Relaxed surfaces of InMoO4 (P2/c)

Miller indices refer to the conventional cell with roughly a = 4.8 Å, b = 5.7 Å, c = 5.0 Å, beta = 91.0°. A slab's termination, or an adsorbate's site, needn't be the most stable one. Unless it was free, the lattice is the bulk crystal's, which may come from another functional.

A (011) slab (12 In, 12 Mo and 48 O atoms), relaxed in r2SCAN+rVV10 with the first 28 atoms held:
72
Lattice="4.8607 0 0 -0.2899 15.2925 0 0 0 25.5553" pbc="T T F"
O 3.775 0.533 10.685
O 3.63 8.18 10.685
In 2.322 5.477 11.108
O 0.941 7.113 11.08
In 2.177 13.123 11.108
O 0.796 14.759 11.08
O 3.518 3.67 11.697
O 3.373 11.316 11.697
O 1.014 1.926 12.275
O 0.869 9.572 12.275
Mo 4.824 0.052 12.512
Mo 4.679 7.698 12.512
O 3.445 6.311 12.733
O 3.3 13.957 12.733
O 1.125 4.656 12.822
O 0.98 12.302 12.822
Mo 4.752 3.269 13.043
Mo 4.607 10.915 13.043
O 3.702 1.395 13.28
O 3.557 9.041 13.28
O 1.053 7.297 13.858
O 0.908 14.943 13.858
In 2.249 5.49 14.447
In 2.104 13.136 14.447
O 3.63 3.854 14.475
O 3.485 11.501 14.475
O 0.941 2.787 14.87
O 0.796 10.434 14.87
In 2.532 2.044 6.96
In 2.387 9.69 6.961
O 0.326 4.137 7.213
O 0.181 11.783 7.212
O 3.853 0.3 7.851
O 3.708 7.946 7.851
O 0.945 6.253 8.604
O 0.799 13.899 8.604
Mo 4.761 4.352 8.844
Mo 4.616 11.999 8.844
O 3.56 3.022 8.985
O 3.415 10.669 8.985
O 1.225 1.341 9.057
O 1.08 8.987 9.057
Mo -0.086 7.6 9.162
Mo -0.231 15.246 9.162
O 3.637 5.725 9.511
O 3.492 13.371 9.51
O 1.212 3.943 10.049
O 1.067 11.589 10.049
In 2.408 2.125 10.659
In 2.263 9.771 10.659
In 2.307 1.196 14.897
In 2.162 8.842 14.897
O 3.358 7.024 15.506
O 3.213 14.671 15.506
O 0.934 5.242 16.045
O 0.789 12.888 16.045
Mo 4.657 3.367 16.393
Mo 4.512 11.014 16.393
O 3.49 1.98 16.499
O 3.345 9.626 16.499
O 1.156 0.299 16.57
O 1.011 7.945 16.57
Mo 4.67 6.614 16.712
Mo 4.525 14.261 16.711
O 3.627 4.714 16.951
O 3.481 12.36 16.951
O 0.863 3.021 17.705
O 0.718 10.667 17.705
O 4.244 6.83 18.343
O 4.099 14.476 18.343
In 2.184 1.277 18.595
In 2.039 8.923 18.595

A (110) slab (12 In, 12 Mo and 48 O atoms), relaxed in r2SCAN+rVV10 with the first 32 atoms held:
72
Lattice="5.0411 0 0 0.2796 15.0572 0 0 0 24.7615" pbc="T T F"
O 2.755 1.103 10.043
O 4.633 5.02 10.049
O 2.895 8.631 10.043
O 4.773 12.548 10.049
O 0.548 2.509 11.001
O 2.426 6.426 11.007
O 0.688 10.037 11.001
O 2.566 13.955 11.007
Mo 1.26 0.791 11.193
In 1.33 4.601 11.232
Mo 1.4 8.319 11.193
In 1.47 12.129 11.232
O 4.947 7.238 11.693
O 5.086 14.766 11.693
O 3.069 3.504 11.843
O 3.208 11.033 11.843
O 1.973 0.889 12.919
O 2.112 8.417 12.919
O 0.234 4.684 13.069
O 0.374 12.213 13.069
In 3.851 7.321 13.53
In 3.991 14.849 13.53
Mo 3.781 3.602 13.569
Mo 3.921 11.131 13.569
O 4.493 1.884 13.76
O 2.755 5.496 13.754
O 4.633 9.413 13.76
O 2.895 13.024 13.754
O 2.286 3.29 14.718
O 0.548 6.902 14.713
O 2.426 10.819 14.718
O 0.688 14.43 14.713
O 2.09 3.205 6.45
O 2.23 10.734 6.45
In 1.051 0.226 7.018
In 1.192 7.754 7.018
O 0.614 5.507 7.107
O 0.754 13.036 7.108
Mo 1.142 3.935 7.647
Mo 1.282 11.463 7.647
O 4.795 2.829 7.994
O 4.934 10.358 7.994
O 3.164 6.584 8.235
O 3.304 14.113 8.235
O 2.127 4.017 9.224
O 2.267 11.545 9.224
O 0.199 0.211 9.374
O 0.339 7.739 9.375
In 3.833 2.908 9.849
Mo 3.904 6.713 9.767
In 3.972 10.437 9.849
Mo 4.044 14.242 9.767
In 1.209 1.485 14.912
In 1.348 9.013 14.912
Mo 1.277 5.208 14.995
Mo 1.417 12.737 14.995
O 4.842 4.182 15.387
O 4.982 11.711 15.387
O 2.914 0.376 15.538
O 3.054 7.905 15.538
O 2.017 5.337 16.527
O 2.156 12.866 16.527
O 0.246 1.564 16.768
O 0.386 9.092 16.768
Mo 3.899 0.458 17.115
Mo 4.039 7.987 17.115
In 3.989 4.168 17.743
O 4.567 6.415 17.654
In 4.13 11.696 17.743
O 4.707 13.943 17.654
O 2.951 1.188 18.312
O 3.09 8.717 18.312

A (100) slab (12 In, 12 Mo and 48 O atoms), relaxed in r2SCAN+rVV10 with the first 28 atoms held:
72
Lattice="5.0411 0 0 0 11.5019 0 0 0 29.156" pbc="T T F"
In 3.711 1.78 12.149
In 1.19 3.97 12.149
In 3.711 7.531 12.149
In 1.19 9.721 12.149
O 0.408 2.224 13.323
O 2.929 3.527 13.323
O 0.408 7.975 13.323
O 2.929 9.278 13.323
O 2.615 0.531 13.498
O 0.094 5.22 13.498
O 2.615 6.282 13.498
O 0.094 10.971 13.498
Mo 1.121 1.035 14.578
Mo 3.641 4.716 14.578
Mo 1.121 6.786 14.578
Mo 3.641 10.467 14.578
O 4.667 0.531 15.658
O 2.147 5.22 15.658
O 4.667 6.282 15.658
O 2.147 10.971 15.658
O 1.833 2.224 15.833
O 4.353 3.527 15.833
O 1.833 7.975 15.833
O 4.353 9.278 15.833
In 3.571 1.78 17.007
In 1.051 3.97 17.007
In 3.571 7.531 17.007
In 1.051 9.721 17.007
In 1.194 3.961 7.037
In 1.194 9.712 7.037
O 0.565 2.24 8.548
O 3.07 3.71 8.538
O 0.565 7.991 8.548
O 3.07 9.461 8.538
O 2.748 0.602 8.757
O 0.283 5.216 8.769
O 2.748 6.353 8.757
O 0.283 10.967 8.769
Mo 1.262 1.108 9.633
Mo 1.262 6.859 9.633
Mo 3.764 4.746 9.725
Mo 3.765 10.497 9.725
O 4.747 0.615 10.777
O 2.261 5.196 10.837
O 4.747 6.366 10.777
O 2.26 10.947 10.837
O 1.951 2.197 10.97
O 4.471 3.59 10.967
O 1.951 7.948 10.97
O 4.471 9.341 10.967
O 0.291 2.161 18.189
O 2.811 3.554 18.186
O 0.291 7.912 18.189
O 2.811 9.305 18.186
O 2.501 0.555 18.319
O 2.501 6.306 18.319
O 0.015 5.136 18.379
O 0.014 10.887 18.379
Mo 0.997 1.005 19.431
Mo 0.997 6.756 19.431
Mo 3.5 4.643 19.523
Mo 3.5 10.394 19.523
O 4.479 0.534 20.387
O 2.014 5.149 20.399
O 4.479 6.285 20.387
O 2.014 10.9 20.399
O 1.692 2.041 20.618
O 4.197 3.511 20.608
O 1.692 7.792 20.618
O 4.197 9.262 20.608
In 3.568 1.79 22.119
In 3.568 7.541 22.119

A (021) slab (20 In, 20 Mo and 80 O atoms), relaxed in r2SCAN+rVV10 with the first 48 atoms held:
120
Lattice="4.8607 0 0 -0.5799 23.207 0 0 0 27.9255" pbc="T T F"
Mo 4.535 9.335 11.74
Mo 4.245 20.938 11.74
In 2.249 3.503 11.792
In 1.959 15.106 11.792
O 3.412 10.855 12.027
O 3.122 22.458 12.027
O 3.373 5.261 12.285
O 3.083 16.865 12.285
O 3.63 1.966 12.353
O 3.3 8.096 12.402
O 3.34 13.57 12.353
O 3.01 19.699 12.402
O 0.98 6.561 13.026
O 0.691 18.164 13.026
O 0.941 1.087 13.075
O 0.908 9.395 13.143
O 0.651 12.69 13.075
O 0.618 20.999 13.143
O 0.869 3.802 13.401
O 0.579 15.405 13.401
In 2.032 11.153 13.636
In 1.742 22.757 13.636
Mo 4.607 5.322 13.688
Mo 4.317 16.925 13.688
Mo 4.679 2.108 14.237
Mo 4.39 13.711 14.237
In 2.104 7.88 14.289
In 1.814 19.483 14.289
O 3.557 3.628 14.525
O 3.267 15.231 14.525
O 3.228 9.638 14.782
O 2.938 21.241 14.782
O 3.445 0.869 14.899
O 3.485 6.343 14.851
O 3.155 12.472 14.899
O 3.195 17.946 14.851
O 0.835 10.937 15.524
O 0.546 22.541 15.524
O 1.053 2.168 15.641
O 0.796 5.463 15.572
O 0.763 13.772 15.641
O 0.506 17.067 15.572
O 0.724 8.178 15.898
O 0.434 19.782 15.898
In 2.177 3.926 16.134
In 1.887 15.53 16.134
Mo 4.462 9.698 16.186
Mo 4.172 21.302 16.186
O 3.816 8.08 7.191
O 3.527 19.683 7.191
O 0.221 4.356 7.873
O -0.069 15.96 7.873
O 0.969 9.67 8.155
O 0.68 21.274 8.155
In 2.375 2.316 8.343
In 2.085 13.919 8.343
O 0.972 6.779 8.647
Mo -0.076 8.231 8.552
O 0.683 18.382 8.648
Mo -0.365 19.835 8.553
Mo 4.645 5.024 9.372
Mo 4.355 16.628 9.372
O 3.57 6.53 9.537
O 3.28 18.133 9.536
In 2.165 10.567 9.569
In 1.875 22.171 9.569
O 3.635 0.721 9.661
O 3.345 12.325 9.661
O 3.604 9.15 9.837
O 3.314 20.753 9.837
O 3.45 3.775 9.917
O 3.16 15.379 9.917
O 1.079 2.219 10.506
O 0.789 13.822 10.506
O 0.946 8.482 10.65
O 0.656 20.086 10.65
O 1.095 5.011 10.658
O 0.805 16.614 10.658
O 0.726 11.084 10.97
O 0.436 22.688 10.97
In 2.174 6.827 11.096
In 1.884 18.431 11.096
Mo 4.738 0.974 11.177
Mo 4.448 12.578 11.176
Mo 4.548 6.455 16.749
Mo 4.258 18.059 16.749
In 2.252 0.602 16.829
In 1.962 12.206 16.829
O 3.41 7.949 16.955
O 3.12 19.552 16.955
O 3.331 2.419 17.268
O 3.19 10.55 17.276
O 3.041 14.022 17.268
O 2.9 22.154 17.276
O 3.347 5.21 17.419
O 3.057 16.814 17.419
O 0.976 3.654 18.008
O 0.686 15.258 18.009
O 0.531 9.883 18.089
O 0.242 21.487 18.089
O 0.791 6.708 18.264
O 0.501 18.312 18.264
O 0.856 0.9 18.389
In 1.971 8.466 18.356
O 0.566 12.503 18.389
In 1.681 20.069 18.356
Mo 4.641 2.405 18.554
Mo 4.351 14.009 18.554
O 3.454 0.651 19.278
O 3.163 12.254 19.278
Mo 4.211 10.802 19.373
Mo 3.922 22.405 19.373
In 2.05 5.113 19.582
In 1.761 16.718 19.583
O 3.166 9.363 19.771
O 2.877 20.966 19.771
O 4.205 3.073 20.052
O 3.915 14.676 20.053
O 0.319 10.953 20.734
O 0.03 22.557 20.734

A (11-1) slab (16 In, 16 Mo and 64 O atoms), relaxed in r2SCAN+rVV10 with the first 40 atoms held:
96
Lattice="6.9015 0 0 0.2589 13.5157 0 0 0 25.7845" pbc="T T F"
O 1.037 0.877 10.637
O 4.617 7.634 10.637
In 5.877 1.049 11.202
Mo 4.216 4.377 11.171
In 2.556 7.807 11.202
Mo 0.895 11.135 11.171
O 3.816 0.467 11.301
O 0.494 7.225 11.301
O 2.827 5.593 11.463
O 6.407 12.351 11.463
Mo 2.426 1.684 11.594
In 0.766 5.011 11.562
Mo 6.006 8.441 11.594
In 4.346 11.769 11.562
O 5.606 5.184 12.127
O 2.285 11.942 12.127
O 0.937 3.04 12.378
O 4.517 9.798 12.378
O 3.915 2.993 12.454
O 0.594 9.751 12.454
O 6.049 1.204 13.33
O 2.727 7.962 13.33
O 2.125 1.157 13.406
O 5.705 7.915 13.406
O 1.037 5.771 13.658
O 4.617 12.528 13.658
Mo 0.636 2.513 14.191
In 5.877 5.943 14.222
Mo 4.216 9.271 14.191
In 2.556 12.701 14.222
O 3.816 5.361 14.321
O 0.494 12.119 14.321
O 6.148 3.73 14.483
O 2.827 10.487 14.483
In 4.087 3.148 14.582
Mo 2.426 6.578 14.614
In 0.766 9.905 14.582
Mo 6.006 13.335 14.614
O 2.026 3.32 15.147
O 5.606 10.078 15.147
O 6.206 4.935 7.377
O 2.077 4.976 7.374
O 2.884 11.693 7.378
O 5.657 11.734 7.374
O 4.576 2.787 7.574
O 1.255 9.545 7.574
O 2.845 0.726 8.115
O 0.513 2.427 8.123
O 6.425 7.483 8.115
O 4.094 9.185 8.123
In 2.58 3.023 8.176
Mo 0.899 6.098 8.223
In 6.161 9.78 8.176
Mo 4.479 12.856 8.223
Mo 5.936 3.526 8.458
Mo 2.614 10.283 8.458
In 0.811 0.144 8.576
In 4.391 6.902 8.576
O 5.62 0.357 9.038
O 2.299 7.115 9.038
O 4.441 4.878 9.323
O 1.12 11.636 9.323
O 0.373 4.894 9.545
O 3.954 11.652 9.545
O 5.635 2.988 10.315
O 2.682 3.075 10.295
O 2.313 9.746 10.315
O 6.262 9.833 10.295
O 0.381 1.122 15.489
O 4.329 1.209 15.469
O 3.961 7.88 15.489
O 1.008 7.967 15.469
O 6.269 6.061 16.24
O 2.948 12.818 16.24
O 2.202 6.077 16.462
O 5.782 12.834 16.461
O 4.344 3.839 16.746
O 1.022 10.597 16.746
In 2.252 4.053 17.209
In 5.832 10.81 17.209
Mo 4.028 0.671 17.327
Mo 0.707 7.429 17.327
In 0.482 1.174 17.608
Mo 5.744 4.856 17.562
In 4.062 7.932 17.608
Mo 2.422 11.614 17.562
O 2.549 1.769 17.661
O 0.218 3.471 17.67
O 6.129 8.527 17.661
O 3.798 10.229 17.67
O 5.388 1.409 18.21
O 2.066 8.167 18.21
O 0.437 6.019 18.407
O 4.566 5.978 18.411
O 1.245 12.736 18.411
O 4.017 12.777 18.407

A (032) slab (16 In, 16 Mo and 64 O atoms), relaxed in r2SCAN+rVV10 with the first 40 atoms held:
96
Lattice="4.8607 0 0 -0.4349 18.9953 0 0 0 28.1791" pbc="T T F"
Mo 4.752 0.152 11.74
O 1.053 4.262 11.735
O 3.228 11.779 11.867
Mo 4.39 15.889 11.862
O 0.796 7.537 12.101
O 3.267 17.358 12.347
O 3.155 14.574 12.355
In 2.177 5.94 12.455
In 2.249 2.609 12.673
O 0.724 10.186 12.781
O 0.835 12.97 12.773
O 3.63 1.011 13.027
Mo 4.462 11.655 13.266
O 0.763 15.764 13.261
O 3.373 4.287 13.392
Mo 4.535 8.396 13.388
O 0.941 0.045 13.627
O 3.3 7.081 13.881
O 3.412 9.866 13.873
In 1.887 17.443 13.981
In 1.959 14.111 14.198
O 0.869 2.693 14.307
O 0.98 5.478 14.298
O 3.34 12.514 14.553
Mo 4.607 4.162 14.792
O 0.908 8.272 14.787
Mo 4.679 0.904 14.913
O 3.083 15.79 14.918
O 0.651 11.548 15.152
O 3.557 2.373 15.398
O 3.01 18.584 15.406
In 2.032 9.95 15.506
In 2.104 6.619 15.724
O 0.579 14.196 15.832
O 0.691 16.98 15.824
O 3.485 5.022 16.078
O 1.053 0.779 16.312
Mo 4.317 15.665 16.317
O 3.228 8.297 16.444
Mo 4.39 12.407 16.439
O 3.691 15.219 7.19
O 0.064 11.478 7.365
In 2.298 9.307 7.527
O 0.83 16.691 8.351
O 0.86 13.764 8.474
Mo -0.205 15.203 8.563
O 3.599 7.728 8.745
O 0.226 3.832 8.914
Mo 4.516 11.922 8.95
In 2.328 1.84 9.118
O 3.333 10.621 9.33
O 3.458 13.404 9.328
O 0.982 8.959 9.732
O 0.803 6.188 9.838
In 2.029 17.392 9.862
O 3.471 15.959 9.951
Mo 4.654 7.643 10.105
O 3.651 0.117 10.204
O 0.975 11.717 10.214
Mo 4.623 4.403 10.45
O 0.804 15.18 10.676
O 3.397 3.128 10.846
O 3.489 5.874 10.826
In 2.032 13.475 10.889
In 2.138 10.068 11.149
O 1.072 1.499 11.236
O 0.604 17.713 11.338
O 3.531 8.519 11.471
O 0.75 4.041 16.708
O 3.242 13.841 16.841
O 3.209 11.06 16.943
In 2.143 2.491 17.03
O 0.884 9.431 17.333
In 1.815 18.079 17.29
O 0.792 6.685 17.353
O 3.04 16.372 17.502
Mo 4.518 8.156 17.729
O 3.306 0.843 17.964
O 0.63 12.442 17.975
Mo 4.487 4.916 18.074
O 0.373 15.595 18.229
O 3.478 6.371 18.342
In 1.817 14.163 18.317
O 3.299 3.6 18.447
O 0.948 1.939 18.849
O 0.387 18.151 18.85
In 1.953 10.719 19.061
Mo 4.626 0.638 19.227
O 4.055 8.727 19.265
O 0.682 4.832 19.434
Mo 4.049 16.352 19.615
O 2.983 17.791 19.701
O 3.014 14.865 19.829
In 1.985 3.253 20.651
O 4.215 1.081 20.812
O 0.151 16.338 20.989

A (10-2) slab (20 In, 20 Mo and 80 O atoms), relaxed in r2SCAN+rVV10 with the first 36 atoms held:
120
Lattice="10.8213 0 0 0 11.5019 0 0 0 25.8972" pbc="T T F"
O 2.326 0.531 11.131
O 7.736 5.22 11.131
O 2.326 6.282 11.131
O 7.736 10.971 11.131
In 5.898 1.78 11.817
In 0.487 3.97 11.817
In 5.898 7.531 11.817
In 0.487 9.721 11.817
O 9.47 0.531 12.502
O 4.059 5.22 12.502
O 9.47 6.282 12.502
O 4.059 10.971 12.502
Mo 2.638 1.035 12.949
O 4.078 2.224 12.861
O 9.489 3.527 12.861
Mo 8.048 4.716 12.949
Mo 2.638 6.786 12.949
O 4.078 7.975 12.861
O 9.489 9.278 12.861
Mo 8.048 10.467 12.949
O 1.197 2.224 13.036
O 6.608 3.527 13.036
O 1.197 7.975 13.036
O 6.608 9.278 13.036
O 6.627 0.531 13.395
O 1.217 5.22 13.395
O 6.627 6.282 13.395
O 1.217 10.971 13.395
In 10.199 1.78 14.08
In 4.789 3.97 14.08
In 10.199 7.531 14.08
In 4.789 9.721 14.08
O 2.95 0.531 14.766
O 8.361 5.22 14.766
O 2.95 6.282 14.766
O 8.361 10.971 14.766
In 8.309 1.729 6.939
In 2.9 4.023 6.939
O 10.773 0.053 7.33
O 5.361 5.7 7.328
O 0.574 6.113 8
O 5.984 11.141 8
O 3.42 1.976 8.234
O 6.263 2.392 8.18
O 0.852 3.36 8.18
O 8.83 3.775 8.234
O 3.411 7.754 8.278
O 6.235 8.128 8.289
O 0.824 9.125 8.289
O 8.822 9.5 8.277
Mo 4.98 6.916 8.473
Mo 10.391 10.338 8.474
Mo 5.027 1.059 8.56
Mo 10.438 4.692 8.561
O 8.748 0.549 8.971
O 3.337 5.202 8.971
O 8.846 6.294 8.999
O 3.435 10.959 8.999
In 1.625 7.428 9.347
In 7.036 9.826 9.346
In 1.712 1.873 9.515
In 7.123 3.878 9.515
O 5.262 6.299 10.233
O 10.672 10.953 10.234
O 5.04 0.627 10.373
O 10.451 5.125 10.373
O 10.625 2.216 10.5
O 5.215 3.535 10.5
O 10.603 7.907 10.53
O 5.193 9.346 10.53
Mo 9.164 1.044 10.643
Mo 3.753 4.707 10.643
Mo 9.115 6.845 10.641
Mo 3.705 10.408 10.641
O 7.741 2.272 10.819
O 2.33 3.479 10.819
O 7.738 8.03 10.781
O 2.327 9.223 10.781
O 8.359 2.279 15.116
O 2.949 3.472 15.117
O 8.356 8.023 15.079
O 2.946 9.23 15.079
Mo 6.982 1.094 15.256
Mo 1.571 4.657 15.256
Mo 6.933 6.795 15.254
Mo 1.522 10.458 15.254
O 5.493 2.156 15.367
O 0.083 3.595 15.367
O 5.472 7.967 15.397
O 0.061 9.286 15.397
O 0.236 6.377 15.524
O 5.646 10.875 15.525
O 0.014 0.549 15.664
O 5.424 5.203 15.664
In 3.563 7.624 16.382
In 8.974 9.629 16.382
In 3.651 1.676 16.551
In 9.061 4.074 16.551
O 7.252 0.543 16.898
O 1.841 5.208 16.898
O 7.349 6.3 16.926
O 1.939 10.953 16.926
Mo 0.248 6.809 17.337
Mo 5.659 10.443 17.337
Mo 0.296 1.164 17.424
Mo 5.706 4.586 17.424
O 1.864 2.002 17.621
O 9.862 2.376 17.608
O 4.452 3.374 17.608
O 7.275 3.748 17.619
O 1.856 7.727 17.663
O 9.834 8.142 17.718
O 4.423 9.11 17.718
O 7.267 9.526 17.664
O 4.702 0.361 17.897
O 10.113 5.389 17.897
O 5.326 5.801 18.569
O 10.734 11.449 18.567
In 7.787 7.479 18.958
In 2.377 9.773 18.958

A (11-2) slab (20 In, 20 Mo and 80 O atoms), relaxed in r2SCAN+rVV10 with the first 56 atoms held:
120
Lattice="10.8213 0 0 2.2182 12.3606 0 0 0 28.1037" pbc="T T F"
O 10.598 0.858 11.626
O 6.297 7.038 11.626
O 7.717 0.794 11.788
O 3.416 6.974 11.788
O 5.187 2.071 12.103
O 11.707 8.251 12.103
O 2.306 2.007 12.266
O 8.826 8.187 12.266
O 10.579 3.777 12.389
O 6.277 9.957 12.389
In 5.898 -0.001 12.598
Mo 3.747 3.145 12.62
In 1.596 6.179 12.598
Mo 10.267 9.325 12.62
O 5.168 4.766 12.778
O 11.688 10.946 12.778
O 7.736 3.45 13.219
O 3.435 9.631 13.219
In 0.487 2.037 13.4
Mo 9.158 5.071 13.378
In 7.007 8.217 13.4
Mo 4.856 11.251 13.378
O 2.326 4.439 13.609
O 8.846 10.619 13.609
O 4.078 0.029 13.732
O 10.598 6.209 13.732
O 7.717 6.145 13.894
O 3.416 12.326 13.894
O 9.489 1.242 14.209
O 5.187 7.422 14.209
O 6.608 1.178 14.372
O 2.306 7.358 14.372
O 4.059 2.948 14.495
O 10.579 9.128 14.495
Mo 8.048 2.316 14.726
In 5.898 5.35 14.704
Mo 3.747 8.496 14.726
In 12.417 11.531 14.704
O 9.47 3.937 14.884
O 5.168 10.117 14.884
O 1.217 2.621 15.326
O 7.736 8.802 15.326
In 4.789 1.208 15.506
Mo 2.638 4.242 15.484
In 11.308 7.388 15.506
Mo 9.158 10.422 15.484
O 6.627 3.61 15.715
O 2.326 9.79 15.715
O 4.078 5.38 15.838
O 10.598 11.561 15.838
O 1.197 5.316 16.001
O 7.717 11.497 16.001
O 2.969 0.413 16.315
O 9.489 6.593 16.315
O 0.088 0.349 16.478
O 6.608 6.529 16.478
O 5.203 0.057 7.693
O 11.722 6.237 7.693
In 2.888 3.873 8.892
In 9.409 10.053 8.892
O 9.885 5.032 9.138
O 5.583 11.213 9.138
Mo 4.804 0.591 9.24
Mo 11.323 6.771 9.24
O 3.187 1.516 9.352
O 9.707 7.696 9.351
O 6.009 1.844 9.536
O 1.707 8.024 9.535
O 0.751 2.86 9.863
O 7.271 9.041 9.863
O 5.916 4.782 10.238
O 12.436 10.962 10.238
O 8.796 2.852 10.311
O 4.495 9.033 10.311
Mo 10.213 3.896 10.445
Mo 5.911 10.077 10.445
In 1.602 0.91 10.584
In 8.122 7.09 10.584
O 11.704 5.596 10.675
O 7.402 11.777 10.675
In 6.89 2.974 11.187
O 3.407 4.263 11.174
In 2.589 9.154 11.186
O 9.927 10.444 11.174
Mo 4.869 5.836 11.323
Mo 11.389 12.016 11.323
O 8.823 5.297 11.496
O 4.521 11.477 11.496
O 8.383 2.09 16.608
O 4.082 8.271 16.607
Mo 1.515 1.551 16.781
Mo 8.035 7.731 16.781
O 2.977 3.123 16.93
In 10.316 4.413 16.917
O 9.497 9.304 16.93
In 6.014 10.593 16.917
O 5.502 1.791 17.428
O 12.022 7.971 17.428
In 9.084 0.297 17.52
In 4.783 6.477 17.52
Mo 6.993 3.491 17.658
Mo 2.692 9.671 17.658
O 8.41 4.535 17.793
O 4.108 10.715 17.793
O 0.469 2.605 17.866
O 6.988 8.785 17.866
O 5.634 4.527 18.24
O 12.154 10.707 18.24
O 11.197 5.543 18.568
O 6.896 11.723 18.568
O 3.197 5.871 18.752
O 9.717 12.052 18.752
Mo 5.883 0.616 18.863
Mo 1.581 6.796 18.863
O 7.321 2.355 18.966
O 3.02 8.535 18.966
In 3.496 3.514 19.212
In 10.016 9.695 19.212
O 5.484 1.15 20.411
O 12.003 7.33 20.411

A (101) slab (16 In, 16 Mo and 64 O atoms), relaxed in r2SCAN+rVV10 with the first 48 atoms held:
96
Lattice="7.1027 0 0 0 11.5019 0 0 0 29.4551" pbc="T T F"
O 0.58 2.224 11.82
O 0.58 7.975 11.82
O 0.929 5.22 11.907
O 0.929 10.971 11.907
In 6.309 3.97 12.141
Mo 2.758 4.716 12.141
In 6.309 9.721 12.141
Mo 2.758 10.467 12.141
O 4.587 5.22 12.376
O 4.587 10.971 12.376
O 4.935 2.224 12.463
O 4.935 7.975 12.463
O 2.419 3.527 13.544
O 2.419 9.278 13.544
O 2.768 0.531 13.631
O 2.768 6.282 13.631
Mo 4.596 1.035 13.865
In 1.045 1.78 13.865
Mo 4.596 6.786 13.865
In 1.045 7.531 13.865
O 6.425 0.531 14.1
O 6.425 6.282 14.1
O 6.774 3.527 14.187
O 6.774 9.278 14.187
O 4.257 2.224 15.268
O 4.257 7.975 15.268
O 4.606 5.22 15.355
O 4.606 10.971 15.355
In 2.884 3.97 15.59
Mo 6.435 4.716 15.59
In 2.884 9.721 15.59
Mo 6.435 10.467 15.59
O 1.161 5.22 15.824
O 1.161 10.971 15.824
O 1.51 2.224 15.911
O 1.51 7.975 15.911
O 6.096 3.527 16.992
O 6.096 9.278 16.992
O 6.445 0.531 17.079
O 6.445 6.282 17.079
Mo 1.171 1.035 17.314
In 4.722 1.78 17.314
Mo 1.171 6.786 17.314
In 4.722 7.531 17.314
O 3 0.531 17.549
O 3 6.282 17.549
O 3.348 3.527 17.635
O 3.348 9.278 17.635
O 5.954 4.118 7.291
O 5.954 9.87 7.291
In 2.489 3.993 8.318
In 2.489 9.744 8.319
O 4.663 0.395 8.611
O 4.664 6.145 8.61
Mo 5.975 4.917 8.776
Mo 5.975 10.669 8.776
O 0.7 5.312 8.94
O 0.7 11.062 8.941
O 1.031 2.257 9.117
O 1.03 8.007 9.117
O 5.666 3.599 10.049
O 5.666 9.35 10.049
Mo 0.886 1.111 10.393
In 4.431 1.779 10.393
Mo 0.885 6.862 10.393
In 4.431 7.529 10.393
O 6.206 0.577 10.492
O 6.206 6.328 10.493
O 2.694 0.581 10.699
O 2.694 6.332 10.699
O 3.079 3.54 10.775
O 3.079 9.291 10.774
O 0.85 2.211 18.681
O 0.85 7.962 18.681
O 1.235 5.17 18.756
O 1.235 10.921 18.756
O 4.826 5.174 18.962
O 4.826 10.924 18.963
In 6.601 3.973 19.062
Mo 3.044 4.64 19.062
In 6.601 9.723 19.062
Mo 3.043 10.391 19.062
O 5.366 2.152 19.406
O 5.366 7.903 19.406
O 2.898 3.494 20.338
O 2.898 9.245 20.338
O 3.228 0.439 20.514
O 3.229 6.19 20.515
Mo 5.057 0.833 20.679
Mo 5.056 6.585 20.679
O 6.368 5.357 20.845
O 6.369 11.107 20.844
In 1.44 1.758 21.136
In 1.44 7.509 21.137
O 5.077 1.631 22.164
O 5.077 7.384 22.164
